Relaxed structures from a DFT study of the bcc W(110) / 3 atomic planes of N-terminated rock-salt TiN(111) / fcc Cu(111) junction

They can include metastable forms and reference structures, such as a clean host or a free molecule. Learned potentials proposed many of the starting structures, and made any amorphous part.

The stack (Cu60N18Ti9W49), relaxed in r2SCAN under constraints:
136
Lattice="5.156 0 0 -2.4586 13.3254 0 0 0 36" pbc="T T F"
W 3.744 0.666 6.5
W 0.92 1.999 6.5
W 3.252 3.331 6.5
W 0.429 4.664 6.5
W 2.761 5.996 6.5
W -0.063 7.329 6.5
W 2.269 8.662 6.5
W -0.555 9.994 6.5
W 1.777 11.327 6.5
W -1.047 12.659 6.5
W 0 0 8.771
W 2.332 1.333 8.771
W -0.492 2.665 8.771
W 1.84 3.998 8.771
W -0.983 5.33 8.771
W 1.349 6.663 8.771
W -1.475 7.995 8.771
W 0.857 9.328 8.771
W -1.967 10.66 8.771
W 0.365 11.993 8.771
W 3.743 0.674 11.027
W 0.905 2.014 11.03
W 3.23 3.346 11.038
W -0.059 7.322 11.047
W 2.281 8.652 11.042
W -0.542 9.986 11.044
W 1.787 11.322 11.038
W -1.039 12.655 11.027
W 0.411 4.67 11.051
W 2.753 5.996 11.052
W 2.285 1.334 13.259
W 4.593 2.664 13.292
W 1.777 3.999 13.322
W 4.143 5.339 13.34
W 1.362 6.675 13.337
W -1.428 7.998 13.315
W 0.927 9.322 13.298
W -1.893 10.649 13.3
W 0.422 11.987 13.308
W -2.456 13.324 13.275
W 0.338 1.722 15.62
W 2.977 3.203 15.577
W 0.315 4.685 15.597
W 2.802 6.144 15.615
W 0.15 7.61 15.626
W 2.701 9.074 15.641
W 2.762 0.222 15.658
W 0.133 10.546 15.664
W 2.775 12.03 15.669
N 1.077 0.148 16.906
N 3.71 1.679 16.859
N 1.175 3.147 16.854
N 3.747 4.662 16.886
N 1.08 6.16 16.909
N 3.607 7.585 16.93
N 1.053 9.058 16.934
N -1.554 10.536 16.944
N 1.081 11.969 16.933
Ti 4.493 0.181 18.116
Ti 1.943 4.636 18.112
Ti -0.63 9.07 18.14
Ti 1.913 1.664 18.302
Ti 4.499 3.15 18.293
Ti -0.631 6.111 18.326
Ti 1.945 7.592 18.349
Ti -0.571 12.035 18.335
Ti 1.971 10.555 18.358
N 2.801 0.196 19.211
N 0.197 1.645 19.209
N 2.796 3.177 19.19
N 0.274 4.621 19.197
N 2.787 6.062 19.238
N 0.205 7.615 19.231
N 2.84 9.062 19.242
N 2.83 12.071 19.232
N 0.214 10.508 19.259
Cu 4.519 0.268 20.939
Cu 1.986 4.726 20.936
Cu 2.046 0.252 21.021
Cu 0.623 2.386 20.998
Cu 3.195 2.573 21.012
Cu -0.485 4.683 21.012
Cu 3.247 6.836 21.009
Cu 0.652 7.009 21.038
Cu -0.552 9.166 20.959
Cu 0.703 11.279 21.022
Cu -1.883 11.45 21.037
Cu 2.123 9.129 21.052
Cu 0.657 0.961 23.013
Cu 3.246 1.025 23.017
Cu 1.918 3.226 23.004
Cu 4.534 3.209 23.028
Cu 3.279 5.399 23.013
Cu 0.706 5.46 23.021
Cu 1.995 7.646 23.043
Cu -0.623 7.67 23.022
Cu 0.739 9.845 23.03
Cu 3.326 9.91 23.036
Cu -0.543 12.099 23.04
Cu 1.996 12.112 23.022
Cu 1.925 1.729 25.061
Cu 4.51 1.726 25.071
Cu 3.229 3.94 25.067
Cu 0.655 3.952 25.069
Cu -0.614 6.168 25.065
Cu 1.972 6.163 25.073
Cu 0.691 8.382 25.074
Cu 3.272 8.396 25.077
Cu -0.565 10.611 25.078
Cu 2.005 10.614 25.071
Cu -1.847 12.829 25.072
Cu 0.734 12.842 25.073
Cu 1.893 0.237 27.104
Cu 4.471 0.237 27.104
Cu 0.624 2.458 27.104
Cu 3.202 2.458 27.104
Cu -0.645 4.679 27.104
Cu 1.933 4.679 27.104
Cu 0.664 6.9 27.104
Cu 3.242 6.9 27.104
Cu -0.605 9.12 27.104
Cu 1.973 9.12 27.104
Cu -1.875 11.341 27.104
Cu 0.704 11.341 27.104
Cu 0.601 0.972 29.143
Cu 3.179 0.972 29.143
Cu 1.91 3.193 29.143
Cu 4.488 3.193 29.143
Cu 0.641 5.413 29.143
Cu 3.219 5.413 29.143
Cu -0.628 7.634 29.143
Cu 1.95 7.634 29.143
Cu 0.68 9.855 29.143
Cu 3.259 9.855 29.143
Cu -0.589 12.076 29.143
Cu 1.989 12.076 29.143

The stack (Cu60N18Ti9W49), relaxed in r2SCAN under constraints:
136
Lattice="5.156 0 0 -2.4586 13.3254 0 0 0 36" pbc="T T F"
W 3.744 0.666 6.5
W 0.92 1.999 6.5
W 3.252 3.331 6.5
W 0.429 4.664 6.5
W 2.761 5.996 6.5
W -0.063 7.329 6.5
W 2.269 8.662 6.5
W -0.555 9.994 6.5
W 1.777 11.327 6.5
W -1.047 12.659 6.5
W 0 0 8.771
W 2.332 1.333 8.771
W -0.492 2.665 8.771
W 1.84 3.998 8.771
W -0.983 5.33 8.771
W 1.349 6.663 8.771
W -1.475 7.995 8.771
W 0.857 9.328 8.771
W -1.967 10.66 8.771
W 0.365 11.993 8.771
W 3.747 0.66 11.048
W 0.932 1.99 11.043
W 3.265 3.323 11.044
W 0.438 4.659 11.039
W 2.768 5.992 11.028
W -0.063 7.336 11.027
W 2.255 8.676 11.03
W -0.577 10.01 11.037
W 1.759 11.333 11.05
W -1.055 12.66 11.053
W 0.009 0.013 13.338
W 2.377 1.337 13.318
W -0.423 2.661 13.299
W 1.915 3.987 13.299
W -0.923 5.324 13.308
W 1.359 6.661 13.28
W 3.638 7.998 13.257
W 0.786 9.327 13.288
W 3.123 10.661 13.319
W 0.331 12.001 13.34
W 3.938 0.933 15.625
W 1.326 2.397 15.638
W 1.645 8.367 15.627
W -0.854 9.851 15.577
W 1.646 11.334 15.595
W -1.023 12.794 15.615
W 3.909 3.868 15.662
W 1.391 5.35 15.67
W -1.085 6.865 15.657
N 2.234 0.91 16.927
N -0.321 2.383 16.934
N 2.222 3.859 16.944
N -0.302 5.292 16.935
N 2.391 6.791 16.91
N -0.133 8.323 16.863
N 2.497 9.792 16.85
N -0.082 11.308 16.886
N 2.408 12.81 16.908
Ti 3.15 2.393 18.135
Ti 0.659 6.83 18.118
Ti -1.889 11.283 18.11
Ti 3.21 5.36 18.339
Ti 3.24 8.311 18.296
Ti 0.667 9.8 18.292
Ti 0.696 12.759 18.321
Ti 0.573 0.917 18.353
Ti 0.598 3.878 18.358
N 3.983 0.935 19.229
N 3.995 3.833 19.238
N 1.447 5.39 19.234
N -1.031 6.844 19.236
N 1.522 8.299 19.189
N -1.042 9.822 19.19
N 1.603 11.269 19.219
N -1.042 12.715 19.216
N 1.472 2.385 19.265
Cu 0.517 6.829 20.936
Cu -2.022 11.282 20.929
Cu 1.727 0.067 21.026
Cu 4.296 0.261 21.035
Cu 0.593 2.381 21.03
Cu 3.056 2.398 20.951
Cu -0.816 4.513 21.038
Cu 1.759 4.701 21.037
Cu 3.216 6.83 21.003
Cu 1.806 8.95 21.012
Cu -0.775 9.149 21.009
Cu 0.68 11.264 20.988
Cu 1.817 1.623 23.028
Cu 4.376 1.694 23.027
Cu 0.526 3.876 23.047
Cu 3.063 3.872 23.034
Cu -0.725 6.073 23.022
Cu 1.841 6.142 23.018
Cu 0.528 8.316 23.015
Cu 3.146 8.322 23.03
Cu 1.893 10.512 23.009
Cu -0.699 10.577 23.006
Cu -2.011 12.755 23.025
Cu 0.607 12.752 23.037
Cu 1.757 0.159 25.076
Cu 4.337 0.171 25.077
Cu 0.498 2.387 25.079
Cu 3.069 2.387 25.079
Cu -0.783 4.607 25.078
Cu 1.799 4.619 25.079
Cu 0.532 6.832 25.073
Cu 3.115 6.833 25.074
Cu 1.836 9.047 25.071
Cu -0.738 9.057 25.071
Cu -2.007 11.268 25.07
Cu 0.577 11.267 25.072
Cu 0.458 0.898 27.108
Cu 3.036 0.898 27.108
Cu 1.767 3.119 27.108
Cu 4.345 3.119 27.108
Cu 0.498 5.34 27.108
Cu 3.076 5.34 27.108
Cu -0.771 7.561 27.108
Cu 1.807 7.561 27.108
Cu 0.538 9.782 27.108
Cu 3.116 9.782 27.108
Cu -0.731 12.003 27.108
Cu 1.847 12.003 27.108
Cu 1.744 1.633 29.147
Cu 4.322 1.633 29.147
Cu 0.475 3.854 29.147
Cu 3.053 3.854 29.147
Cu -0.794 6.075 29.147
Cu 1.784 6.075 29.147
Cu 0.515 8.296 29.147
Cu 3.093 8.296 29.147
Cu -0.754 10.517 29.147
Cu 1.824 10.517 29.147
Cu -2.023 12.738 29.147
Cu 0.555 12.738 29.147

The stack (Cu60N18Ti9W49), relaxed in r2SCAN under constraints:
136
Lattice="5.156 0 0 -2.4586 13.3254 0 0 0 36" pbc="T T F"
W 3.744 0.666 6.5
W 0.92 1.999 6.5
W 3.252 3.331 6.5
W 0.429 4.664 6.5
W 2.761 5.996 6.5
W -0.063 7.329 6.5
W 2.269 8.662 6.5
W -0.555 9.994 6.5
W 1.777 11.327 6.5
W -1.047 12.659 6.5
W 0 0 8.771
W 2.332 1.333 8.771
W -0.492 2.665 8.771
W 1.84 3.998 8.771
W -0.983 5.33 8.771
W 1.349 6.663 8.771
W -1.475 7.995 8.771
W 0.857 9.328 8.771
W -1.967 10.66 8.771
W 0.365 11.993 8.771
W 3.757 0.657 11.043
W 0.935 1.991 11.044
W 3.264 3.326 11.039
W 0.437 4.66 11.028
W 2.762 6.002 11.027
W -0.076 7.344 11.03
W 2.249 8.678 11.036
W -0.572 10.001 11.049
W -1.043 12.653 11.048
W 1.77 11.326 11.052
W 0.045 0.004 13.317
W 2.402 1.328 13.298
W -0.415 2.653 13.297
W 1.905 3.989 13.307
W -0.969 5.328 13.281
W 1.309 6.665 13.256
W 3.612 7.994 13.287
W 0.792 9.328 13.317
W 3.156 10.668 13.339
W 0.375 12.006 13.337
W 4.145 1.06 15.639
W -0.695 7.029 15.627
W 1.967 8.513 15.576
W -0.689 9.995 15.594
W 1.799 11.456 15.613
W -0.856 12.921 15.624
W 1.571 2.53 15.661
W 4.206 4.011 15.67
W 1.73 5.526 15.658
N 0.162 8.453 16.849
N 2.498 1.045 16.934
N -0.115 2.523 16.946
N 2.515 3.953 16.937
N 0.051 5.452 16.91
N 2.684 6.984 16.865
N 2.739 9.97 16.884
N 0.073 11.471 16.906
N 2.597 12.896 16.928
Ti 0.812 1.054 18.136
Ti 3.475 5.492 18.118
Ti 0.927 9.945 18.108
Ti 0.868 4.019 18.341
Ti 0.899 6.974 18.297
Ti 3.481 8.46 18.297
Ti -1.645 11.421 18.324
Ti 3.413 2.541 18.362
Ti 0.929 12.903 18.351
N 4.285 1.045 19.246
N 1.657 2.491 19.248
N 4.263 4.057 19.247
N 1.781 5.504 19.215
N -0.817 6.957 19.195
N 1.774 8.489 19.2
N -0.738 9.93 19.199
N 1.776 11.372 19.221
N -0.814 12.927 19.239
Cu 3.477 5.475 20.936
Cu 0.935 9.932 20.93
Cu 0.855 1.049 20.953
Cu 3.532 1.037 21.048
Cu 2.113 3.174 21.037
Cu -0.463 3.344 21.032
Cu 1.004 5.489 21.021
Cu -0.423 7.609 21.01
Cu 2.156 7.796 21.005
Cu -1.534 9.922 21.006
Cu 2.196 12.054 21.022
Cu -0.39 12.233 21.031
Cu 2.16 0.34 23.031
Cu 4.756 0.275 23.028
Cu 0.843 2.521 23.031
Cu 3.459 2.527 23.048
Cu 2.215 4.725 23.023
Cu -0.374 4.788 23.02
Cu 0.923 6.973 23.031
Cu 3.462 6.963 23.01
Cu -0.323 9.164 23.009
Cu 2.241 9.225 23.009
Cu -1.617 11.403 23.037
Cu 0.924 11.404 23.02
Cu 2.173 1.801 25.079
Cu 4.755 1.787 25.079
Cu 0.911 4.018 25.069
Cu 3.497 4.021 25.074
Cu -0.364 6.245 25.071
Cu 2.217 6.234 25.072
Cu 0.957 8.461 25.069
Cu 3.528 8.459 25.061
Cu -0.321 10.67 25.073
Cu 2.253 10.682 25.072
Cu -1.58 12.898 25.076
Cu 0.99 12.898 25.07
Cu 0.902 1.065 27.107
Cu 3.48 1.065 27.107
Cu -0.367 3.286 27.107
Cu 2.211 3.286 27.107
Cu 0.942 5.507 27.107
Cu 3.52 5.507 27.107
Cu -0.327 7.728 27.107
Cu 2.251 7.728 27.107
Cu -1.596 9.949 27.107
Cu 0.982 9.949 27.107
Cu -0.287 12.17 27.107
Cu 2.291 12.17 27.107
Cu 2.195 0.33 29.146
Cu 4.773 0.33 29.146
Cu 0.925 2.551 29.146
Cu 3.503 2.551 29.146
Cu -0.344 4.772 29.146
Cu 2.234 4.772 29.146
Cu 0.965 6.993 29.146
Cu 3.543 6.993 29.146
Cu -0.304 9.214 29.146
Cu 2.274 9.214 29.146
Cu -1.573 11.435 29.146
Cu 1.005 11.435 29.146

The stack (Cu59N18Ti9W49), relaxed in r2SCAN under constraints:
135
Lattice="5.156 0 0 -2.4586 13.3254 0 0 0 36" pbc="T T F"
W 3.744 0.666 6.5
W 0.92 1.999 6.5
W 3.252 3.331 6.5
W 0.429 4.664 6.5
W 2.761 5.996 6.5
W -0.063 7.329 6.5
W 2.269 8.662 6.5
W -0.555 9.994 6.5
W 1.777 11.327 6.5
W -1.047 12.659 6.5
W 0 0 8.771
W 2.332 1.333 8.771
W -0.492 2.665 8.771
W 1.84 3.998 8.771
W -0.983 5.33 8.771
W 1.349 6.663 8.771
W -1.475 7.995 8.771
W 0.857 9.328 8.771
W -1.967 10.66 8.771
W 0.365 11.993 8.771
W 3.738 0.667 11.026
W 0.911 2.005 11.032
W 3.239 3.339 11.042
W 0.413 4.674 11.042
W 2.749 6.006 11.044
W -0.535 9.985 11.044
W 1.795 11.31 11.033
W -1.04 12.648 11.03
W -0.064 7.335 11.051
W 2.28 8.66 11.054
W 0.021 0 13.257
W 2.292 1.338 13.298
W 4.59 2.676 13.302
W 1.764 4.007 13.296
W 4.111 5.332 13.304
W 1.314 6.653 13.328
W -1.469 7.985 13.34
W 0.904 9.326 13.335
W -1.897 10.664 13.307
W 0.426 11.996 13.271
W -0.104 4.198 15.646
W 2.461 5.666 15.627
W -0.182 7.13 15.62
W 2.303 8.588 15.605
W -0.363 10.056 15.585
W 2.191 11.532 15.591
W -0.25 13.025 15.644
W 4.923 1.215 15.659
W 2.432 2.715 15.668
N -1.17 11.584 16.846
N 1.454 1.281 16.916
N 4.111 2.757 16.933
N 1.568 4.215 16.936
N -1.024 5.666 16.931
N 1.515 7.138 16.917
N -1.123 8.605 16.895
N 1.401 10.083 16.88
N 1.486 13.093 16.881
Ti 3.152 1.227 18.219
Ti 0.647 5.674 18.24
Ti 3.221 10.115 18.248
Ti -1.908 13.079 18.211
Ti 0.592 2.712 18.284
Ti 3.198 4.187 18.293
Ti 3.222 7.153 18.257
Ti 0.65 8.641 18.299
Ti 0.67 11.59 18.271
N 4.872 1.226 19.236
N 2.345 2.713 19.223
N -0.209 4.204 19.24
N -0.215 7.158 19.221
N 2.361 8.627 19.201
N -0.256 10.122 19.2
N 2.365 11.609 19.18
N -0.198 13.071 19.203
N 2.358 5.682 19.262
Cu 1.29 1.187 20.859
Cu 3.892 5.65 20.869
Cu 3.98 1.175 21.022
Cu 1.428 5.662 21.033
Cu 0.046 7.776 21.049
Cu 2.596 8.122 21.041
Cu -0.901 10.086 21.021
Cu 2.643 12.109 21.018
Cu 0.11 12.382 21.017
Cu 2.598 3.337 21.054
Cu 0.031 3.503 21.053
Cu 0.057 1.949 23.007
Cu 2.612 1.875 23.005
Cu 1.352 4.157 23.05
Cu 3.888 4.172 23.017
Cu 0.071 6.337 23.013
Cu 2.67 6.433 22.99
Cu -1.182 8.61 23.034
Cu 1.339 8.603 23.042
Cu 0.164 10.847 23.03
Cu 2.733 10.752 23.003
Cu -1.19 13.02 22.983
Cu 1.441 13.007 23.025
Cu 0.016 0.444 25.058
Cu 2.586 0.426 25.057
Cu 1.327 2.654 25.067
Cu 3.896 2.656 25.052
Cu 0.045 4.873 25.07
Cu 2.629 4.894 25.065
Cu -1.214 7.099 25.064
Cu 1.356 7.091 25.065
Cu 0.088 9.332 25.075
Cu 2.664 9.312 25.068
Cu -1.174 11.548 25.068
Cu 1.42 11.535 25.062
Cu 1.291 1.164 27.097
Cu 3.869 1.164 27.097
Cu 0.022 3.385 27.097
Cu 2.6 3.385 27.097
Cu 1.331 5.606 27.097
Cu 3.909 5.606 27.097
Cu 0.062 7.827 27.097
Cu 2.64 7.827 27.097
Cu -1.207 10.048 27.097
Cu 1.371 10.048 27.097
Cu 0.102 12.269 27.097
Cu 2.68 12.269 27.097
Cu -0.001 1.899 29.136
Cu 2.577 1.899 29.136
Cu 1.308 4.12 29.136
Cu 3.886 4.12 29.136
Cu 0.039 6.341 29.136
Cu 2.617 6.341 29.136
Cu -1.23 8.562 29.136
Cu 1.348 8.562 29.136
Cu 0.079 10.783 29.136
Cu 2.657 10.783 29.136
Cu -1.191 13.003 29.136
Cu 1.387 13.003 29.136

The stack (Cu60N18Ti9W49), relaxed in r2SCAN under constraints:
136
Lattice="5.156 0 0 -2.4586 13.3254 0 0 0 36" pbc="T T F"
W 3.744 0.666 6.5
W 0.92 1.999 6.5
W 3.252 3.331 6.5
W 0.429 4.664 6.5
W 2.761 5.996 6.5
W -0.063 7.329 6.5
W 2.269 8.662 6.5
W -0.555 9.994 6.5
W 1.777 11.327 6.5
W -1.047 12.659 6.5
W 0 0 8.771
W 2.332 1.333 8.771
W -0.492 2.665 8.771
W 1.84 3.998 8.771
W -0.983 5.33 8.771
W 1.349 6.663 8.771
W -1.475 7.995 8.771
W 0.857 9.328 8.771
W -1.967 10.66 8.771
W 0.365 11.993 8.771
W 3.724 0.682 11.036
W 0.903 2.006 11.048
W 0.432 4.658 11.048
W 2.774 5.987 11.043
W -0.049 7.321 11.043
W 2.281 8.656 11.039
W -0.546 9.99 11.028
W 1.779 11.332 11.027
W -1.06 12.674 11.03
W 3.245 3.331 11.052
W 5.087 -0.001 13.287
W 2.267 1.333 13.317
W 4.63 2.673 13.339
W 1.849 4.011 13.337
W -0.939 5.335 13.317
W 1.418 6.658 13.298
W -1.398 7.984 13.297
W 0.922 9.319 13.307
W -1.951 10.658 13.282
W 0.326 11.995 13.256
W 3.44 0.517 15.576
W 0.785 1.999 15.593
W 3.272 3.46 15.613
W 0.617 4.925 15.624
W 3.159 6.39 15.638
W -1.684 12.358 15.628
W 0.585 7.859 15.661
W 3.219 9.34 15.67
W 0.742 10.854 15.658
N 1.635 0.456 16.848
N 4.212 1.973 16.883
N 1.546 3.475 16.906
N 4.069 4.9 16.927
N 1.512 6.375 16.934
N -1.102 7.852 16.946
N 1.527 9.282 16.937
N -0.936 10.78 16.91
N 1.697 12.313 16.865
Ti 2.4 1.949 18.107
Ti -0.174 6.383 18.135
Ti 2.488 10.82 18.116
Ti 4.953 0.463 18.298
Ti -0.172 3.424 18.321
Ti 2.402 4.907 18.349
Ti -0.118 9.348 18.341
Ti -0.087 12.302 18.293
Ti 2.427 7.869 18.361
N 3.247 0.493 19.199
N 0.734 1.933 19.199
N 3.248 3.376 19.223
N 0.66 4.93 19.237
N 3.299 6.373 19.245
N 3.278 9.386 19.246
N 0.795 10.832 19.215
N -1.804 12.285 19.197
N 0.67 7.819 19.251
Cu 2.415 1.95 20.924
Cu -0.122 6.394 20.949
Cu 2.492 10.818 20.933
Cu -0.054 1.933 21.006
Cu 3.673 4.073 21.016
Cu 1.09 4.25 21.028
Cu 2.555 6.376 21.048
Cu 1.131 8.518 21.032
Cu -1.444 8.688 21.032
Cu 0.019 10.826 21.019
Cu -1.408 12.951 21.005
Cu 1.176 13.138 21.004
Cu 2.354 0.461 23.008
Cu 4.969 0.452 23.03
Cu 3.709 2.637 23.014
Cu 1.142 2.698 23.017
Cu -0.188 4.905 23.024
Cu 2.428 4.888 23.045
Cu 1.17 7.082 23.032
Cu 3.764 7.147 23.035
Cu -0.109 9.342 23.044
Cu 2.432 9.348 23.027
Cu -1.369 11.526 23.016
Cu 1.227 11.589 23.015
Cu -0.154 1.945 25.073
Cu 2.419 1.942 25.072
Cu 1.144 4.166 25.078
Cu 3.725 4.156 25.078
Cu -0.119 6.383 25.081
Cu 2.465 6.386 25.08
Cu -1.392 8.614 25.081
Cu 1.187 8.602 25.081
Cu -0.073 10.834 25.075
Cu 2.499 10.83 25.075
Cu -1.351 13.045 25.073
Cu 1.225 13.055 25.073
Cu 1.142 1.214 27.11
Cu 3.72 1.214 27.11
Cu -0.127 3.435 27.11
Cu 2.451 3.435 27.11
Cu 1.182 5.656 27.11
Cu 3.76 5.656 27.11
Cu -0.087 7.877 27.11
Cu 2.491 7.877 27.11
Cu -1.356 10.098 27.11
Cu 1.222 10.098 27.11
Cu -0.047 12.319 27.11
Cu 2.531 12.319 27.11
Cu 2.434 0.48 29.149
Cu 5.012 0.48 29.149
Cu 1.165 2.701 29.149
Cu 3.743 2.701 29.149
Cu -0.104 4.922 29.149
Cu 2.474 4.922 29.149
Cu 1.205 7.142 29.149
Cu 3.783 7.142 29.149
Cu -0.064 9.363 29.149
Cu 2.514 9.363 29.149
Cu -1.333 11.584 29.149
Cu 1.245 11.584 29.149

The stack (Cu59N18Ti9W49), relaxed in r2SCAN under constraints:
135
Lattice="5.156 0 0 -2.4586 13.3254 0 0 0 36" pbc="T T F"
W 3.744 0.666 6.5
W 0.92 1.999 6.5
W 3.252 3.331 6.5
W 0.429 4.664 6.5
W 2.761 5.996 6.5
W -0.063 7.329 6.5
W 2.269 8.662 6.5
W -0.555 9.994 6.5
W 1.777 11.327 6.5
W -1.047 12.659 6.5
W 0 0 8.771
W 2.332 1.333 8.771
W -0.492 2.665 8.771
W 1.84 3.998 8.771
W -0.983 5.33 8.771
W 1.349 6.663 8.771
W -1.475 7.995 8.771
W 0.857 9.328 8.771
W -1.967 10.66 8.771
W 0.365 11.993 8.771
W 3.745 0.673 11.031
W 0.907 2.015 11.031
W 3.232 3.345 11.036
W 0.413 4.671 11.047
W -0.056 7.324 11.046
W 2.283 8.654 11.043
W -0.541 9.988 11.044
W 1.788 11.322 11.039
W -1.037 12.657 11.028
W 2.756 5.996 11.051
W 2.288 1.333 13.26
W 4.597 2.665 13.289
W 1.784 4.002 13.319
W 4.149 5.342 13.334
W 1.367 6.68 13.332
W -1.424 8.004 13.315
W 0.929 9.324 13.3
W -1.888 10.652 13.299
W 0.422 11.985 13.309
W -2.454 13.324 13.279
W 0.333 1.731 15.618
W 2.984 3.214 15.572
W 0.339 4.686 15.586
W 2.813 6.15 15.609
W 0.16 7.613 15.624
W 2.697 9.078 15.646
W 2.778 0.222 15.655
W 0.146 10.551 15.67
W 2.789 12.037 15.675
N 1.189 3.196 16.844
N 1.06 0.134 16.901
N 3.748 1.672 16.862
N 3.734 4.645 16.874
N 1.126 6.142 16.904
N 3.617 7.627 16.921
N -1.515 10.513 16.947
N 1.098 12 16.94
N 1.023 9.055 16.951
Ti 1.943 1.667 18.105
Ti -0.627 6.13 18.122
Ti 4.513 0.201 18.282
Ti 4.51 3.157 18.295
Ti 1.939 4.643 18.302
Ti 1.963 7.603 18.331
Ti 2.002 10.562 18.256
Ti -0.553 12.051 18.342
Ti -0.602 9.084 18.35
N 2.767 0.249 19.216
N 0.271 1.69 19.19
N 2.805 3.13 19.195
N 0.229 4.659 19.195
N 2.858 6.105 19.211
N 0.214 7.539 19.243
N 2.807 9.081 19.239
N 0.277 10.554 19.239
N 2.855 12.036 19.222
Cu 1.946 1.698 20.9
Cu -0.599 6.172 20.916
Cu 4.636 1.673 20.989
Cu 3.208 3.832 20.993
Cu 0.62 4.014 21.004
Cu 2.089 6.16 21.013
Cu 0.659 8.287 21.005
Cu 3.186 8.577 21.045
Cu -0.325 10.583 21.047
Cu -1.914 12.581 21.025
Cu 0.704 12.882 21.001
Cu 0.697 0.92 22.983
Cu 3.261 0.997 22.992
Cu 1.941 3.175 22.992
Cu 4.56 3.179 23.013
Cu 3.319 5.383 22.996
Cu 0.72 5.452 23.001
Cu -0.603 7.645 22.996
Cu 2.023 7.645 23.025
Cu 0.807 9.82 23.027
Cu -1.784 9.918 23.031
Cu -0.51 12.066 23.026
Cu 2.009 12.068 23.03
Cu 1.956 1.699 25.047
Cu 4.543 1.701 25.053
Cu 0.685 3.929 25.053
Cu 3.261 3.916 25.053
Cu -0.581 6.147 25.051
Cu 2.005 6.14 25.055
Cu 0.723 8.353 25.065
Cu 3.306 8.371 25.063
Cu -0.52 10.591 25.075
Cu 2.046 10.587 25.061
Cu -1.811 12.805 25.06
Cu 0.763 12.819 25.067
Cu 1.932 0.213 27.09
Cu 4.51 0.213 27.09
Cu 0.663 2.434 27.09
Cu 3.241 2.434 27.09
Cu -0.606 4.655 27.09
Cu 1.972 4.655 27.09
Cu 0.703 6.876 27.09
Cu 3.281 6.876 27.09
Cu -0.567 9.097 27.09
Cu 2.012 9.097 27.09
Cu -1.836 11.317 27.09
Cu 0.742 11.317 27.09
Cu 0.64 0.948 29.13
Cu 3.218 0.948 29.13
Cu 1.949 3.169 29.13
Cu 4.527 3.169 29.13
Cu 0.68 5.39 29.13
Cu 3.258 5.39 29.13
Cu -0.59 7.61 29.13
Cu 1.988 7.61 29.13
Cu 0.719 9.831 29.13
Cu 3.297 9.831 29.13
Cu -0.55 12.052 29.13
Cu 2.028 12.052 29.13

The stack (Cu58N18Ti9W49), relaxed in r2SCAN under constraints:
134
Lattice="5.156 0 0 -2.4586 13.3254 0 0 0 36" pbc="T T F"
W 3.744 0.666 6.5
W 0.92 1.999 6.5
W 3.252 3.331 6.5
W 0.429 4.664 6.5
W 2.761 5.996 6.5
W -0.063 7.329 6.5
W 2.269 8.662 6.5
W -0.555 9.994 6.5
W 1.777 11.327 6.5
W -1.047 12.659 6.5
W 0 0 8.771
W 2.332 1.333 8.771
W -0.492 2.665 8.771
W 1.84 3.998 8.771
W -0.983 5.33 8.771
W 1.349 6.663 8.771
W -1.475 7.995 8.771
W 0.857 9.328 8.771
W -1.967 10.66 8.771
W 0.365 11.993 8.771
W 0.937 1.992 11.049
W 3.274 3.317 11.037
W 0.444 4.646 11.032
W 2.762 5.988 11.03
W -0.071 7.33 11.027
W 2.26 8.665 11.037
W -0.567 9.999 11.043
W 1.765 11.333 11.042
W -1.052 12.664 11.046
W 3.75 0.666 11.051
W 2.358 1.32 13.335
W -0.432 2.66 13.321
W 1.911 3.998 13.292
W -0.937 5.329 13.259
W 1.346 6.663 13.277
W 3.626 8 13.307
W 0.782 9.336 13.297
W 3.121 10.663 13.297
W 0.318 11.983 13.313
W 2.682 13.307 13.33
W 3.699 0.512 15.607
W 1.016 1.976 15.585
W 3.526 3.449 15.572
W 1.008 4.929 15.619
W 1.356 10.91 15.642
W -1.263 12.374 15.621
W 3.734 6.435 15.657
W 1.258 7.947 15.67
W -1.249 9.434 15.664
N 0.23 0.517 16.903
N 2.772 2.015 16.87
N 0.158 3.472 16.855
N 2.769 4.988 16.864
N 0.289 6.512 16.91
N 2.952 7.987 16.931
N 0.415 9.474 16.941
N 3.031 10.932 16.946
N 0.438 12.36 16.917
Ti 1.988 0.528 18.126
Ti -0.577 4.988 18.214
Ti 4.579 2.014 18.3
Ti 2.008 3.499 18.299
Ti 2.003 6.462 18.284
Ti -0.547 7.935 18.33
Ti 2.059 9.424 18.259
Ti -0.496 10.899 18.347
Ti 2.095 12.383 18.332
N 3.655 0.551 19.211
N 1.13 1.992 19.193
N 3.701 3.506 19.186
N 1.108 4.971 19.184
N 3.736 6.434 19.193
N 1.201 7.957 19.211
N -1.376 9.434 19.233
N 1.248 10.905 19.235
N -1.313 12.44 19.244
Cu 1.963 0.464 20.905
Cu 4.429 0.519 21.011
Cu 0.758 2.642 20.993
Cu 3.363 2.94 20.996
Cu 1.721 4.986 21.004
Cu 3.459 6.904 21.02
Cu 0.906 7.405 21.018
Cu -0.771 9.337 21.041
Cu 0.857 11.383 21.047
Cu -1.762 11.666 21.002
Cu 2.039 1.972 22.962
Cu 4.559 2.003 22.998
Cu 0.681 4.161 23.012
Cu 3.266 4.272 22.99
Cu -0.47 6.423 23.008
Cu 2.031 6.424 23.004
Cu 3.287 8.568 23.013
Cu 0.718 8.695 23.023
Cu -0.528 10.843 23.018
Cu 2.116 10.832 23.025
Cu 0.773 13.026 22.989
Cu -1.795 13.116 22.99
Cu 0.71 1.25 25.034
Cu 3.283 1.23 25.035
Cu -0.581 3.465 25.044
Cu 2.014 3.451 25.045
Cu 0.75 5.668 25.05
Cu 3.332 5.693 25.044
Cu -0.497 12.346 25.049
Cu 2.094 12.353 25.046
Cu -0.531 7.9 25.068
Cu 2.032 7.904 25.051
Cu -1.794 10.107 25.053
Cu 0.785 10.137 25.055
Cu 2.001 0.506 27.079
Cu 4.579 0.506 27.079
Cu 0.732 2.727 27.079
Cu 3.31 2.727 27.079
Cu -0.537 4.948 27.079
Cu 2.041 4.948 27.079
Cu 0.772 7.169 27.079
Cu 3.35 7.169 27.079
Cu -0.497 9.39 27.079
Cu 2.081 9.39 27.079
Cu -1.767 11.611 27.079
Cu 0.812 11.611 27.079
Cu 2.024 1.993 29.118
Cu 4.602 1.993 29.118
Cu 0.755 4.213 29.118
Cu 3.333 4.213 29.118
Cu -0.514 6.434 29.118
Cu 2.064 6.434 29.118
Cu 0.795 8.655 29.118
Cu 3.373 8.655 29.118
Cu -0.474 10.876 29.118
Cu 2.104 10.876 29.118
Cu -1.744 13.097 29.118
Cu 0.835 13.097 29.118
